Relaxed structures from a DFT study of In on Zn's site next to N on O's site in ZnO (P63mc)

They can include metastable forms, forms that only their symmetry keeps from distorting, and reference structures, such as a clean host or a free molecule. Many lattices were held, and may come from another functional. Learned potentials proposed many of the starting structures, and made any amorphous part.

A supercell with the defect (1 In, 1 N, 69 O and 69 Zn atoms), relaxed in r2SCAN:
140
Lattice="0 11.2078 -5.2115 8.0885 -8.4059 -5.2115 -8.0885 -8.4059 -5.2115" pbc="T T T"
O 0.01 -9.342 -13.663
O -0.008 -3.725 -13.649
Zn -0.006 -7.477 -13.027
Zn -1.612 -4.678 -13.029
Zn 1.613 -4.657 -13.02
Zn -3.218 -1.916 -13.019
Zn -0.006 -1.86 -13.021
Zn 3.236 -1.872 -13.025
O -1.603 -10.283 -11.072
O -3.234 -7.456 -11.069
O 3.235 -7.476 -11.064
O -1.616 -4.675 -11.056
O -3.235 -1.901 -11.053
O -1.599 0.944 -11.052
O 1.622 0.933 -11.055
O 4.848 0.933 -11.055
O -0.005 -13.073 -11.045
O 1.617 -10.29 -11.043
O -0.005 -7.481 -11.047
O 1.616 -4.659 -11.039
O -0.009 -1.857 -11.047
O 3.235 -1.863 -11.046
N -4.853 0.931 -10.935
Zn -0.012 -14.94 -10.415
Zn 1.622 -12.156 -10.417
Zn -1.621 -12.141 -10.425
Zn 0.008 -9.347 -10.428
Zn -1.611 -6.535 -10.427
Zn 1.621 -6.541 -10.448
Zn -3.236 -3.755 -10.414
Zn -0.008 -3.727 -10.435
Zn 3.235 -3.73 -10.42
Zn -4.853 -0.922 -10.39
Zn -1.643 -0.923 -10.43
Zn 1.613 -0.932 -10.425
Zn 4.856 -0.932 -10.424
Zn -6.454 1.86 -10.384
Zn -3.25 1.86 -10.384
Zn 0.007 1.873 -10.426
Zn 3.235 1.873 -10.436
Zn 6.465 1.872 -10.426
O -3.161 -9.297 -8.517
O 0.018 -9.336 -8.452
O 3.235 -9.341 -8.458
O -1.602 -6.528 -8.452
O 1.621 -6.539 -8.465
O 4.849 -6.54 -8.465
O -0.004 -3.735 -8.457
O 6.475 -3.735 -8.456
O -1.627 -0.936 -8.451
O 0 1.865 -8.451
O 3.235 1.866 -8.46
O 6.471 1.866 -8.45
O 1.617 4.646 -8.461
O 4.853 4.645 -8.46
O -1.635 -12.135 -8.445
O 1.615 -12.146 -8.44
O -4.853 -6.56 -8.442
O -6.47 -3.755 -8.438
O -3.236 -3.755 -8.438
O 3.235 -3.732 -8.436
O -4.854 -0.965 -8.399
O 1.617 -0.935 -8.442
O 4.854 -0.934 -8.442
O -6.492 1.885 -8.396
O -3.214 1.885 -8.395
O -4.853 4.672 -8.442
O -1.609 4.682 -8.438
Zn -4.854 0.93 -7.85
In -4.852 -10.277 -7.766
Zn -1.57 -10.272 -7.806
Zn 1.63 -10.277 -7.821
Zn 4.842 -10.276 -7.82
Zn 0.01 -7.469 -7.827
Zn 3.235 -7.474 -7.839
Zn -3.207 -7.434 -7.8
Zn -4.854 -4.685 -7.808
Zn -1.609 -4.666 -7.809
Zn 1.609 -4.676 -7.847
Zn 4.86 -4.676 -7.847
Zn -6.475 -1.885 -7.809
Zn -3.233 -1.884 -7.81
Zn -0.012 -1.869 -7.842
Zn 3.236 -1.865 -7.823
Zn 6.482 -1.869 -7.842
Zn -1.612 0.928 -7.815
Zn 1.617 0.941 -7.836
Zn 4.853 0.942 -7.833
Zn -0.004 3.727 -7.818
Zn 3.234 3.726 -7.817
Zn -3.232 3.752 -7.806
Zn -1.61 6.547 -7.811
Zn 1.597 6.49 -7.806
O 3.235 -7.471 -5.858
O 1.603 -4.68 -5.865
O 4.868 -4.68 -5.864
O -0.015 -1.877 -5.861
O 1.617 0.95 -5.858
O -6.493 -7.458 -5.835
O -3.213 -7.458 -5.835
O 0.004 -7.471 -5.848
O 6.467 -7.471 -5.848
O -4.853 -4.686 -5.833
O -1.612 -4.668 -5.834
O -3.235 -1.884 -5.831
O 3.235 -1.867 -5.823
O -1.612 0.926 -5.836
O -3.234 3.746 -5.827
O -0.001 3.731 -5.844
O 3.235 3.723 -5.841
O -1.609 6.549 -5.836
O 1.619 6.504 -5.842
O -0.018 9.349 -5.841
Zn 3.235 -3.769 -5.294
Zn 1.588 -0.919 -5.29
Zn 4.882 -0.92 -5.29
Zn -4.853 -6.564 -5.21
Zn -1.604 -6.534 -5.203
Zn 1.621 -6.544 -5.226
Zn 4.85 -6.544 -5.226
Zn -3.239 -3.751 -5.206
Zn 0.003 -3.736 -5.215
Zn -4.853 -0.935 -5.23
Zn -1.626 -0.94 -5.217
Zn -3.238 1.865 -5.236
Zn -0.005 1.87 -5.216
Zn 3.236 1.862 -5.21
Zn -1.609 4.678 -5.222
Zn 1.619 4.652 -5.202
Zn 0.026 7.481 -5.219
O 3.235 -3.825 -3.309
O 1.545 -0.892 -3.306
O -3.233 -3.74 -3.228
O 0.017 -3.728 -3.234
O -1.635 -0.93 -3.241
O -0.017 1.877 -3.24
Zn -0.045 -1.865 -2.595
Zn -1.629 0.936 -2.613
Zn 1.589 0.972 -2.589
Zn -0.006 3.74 -2.597
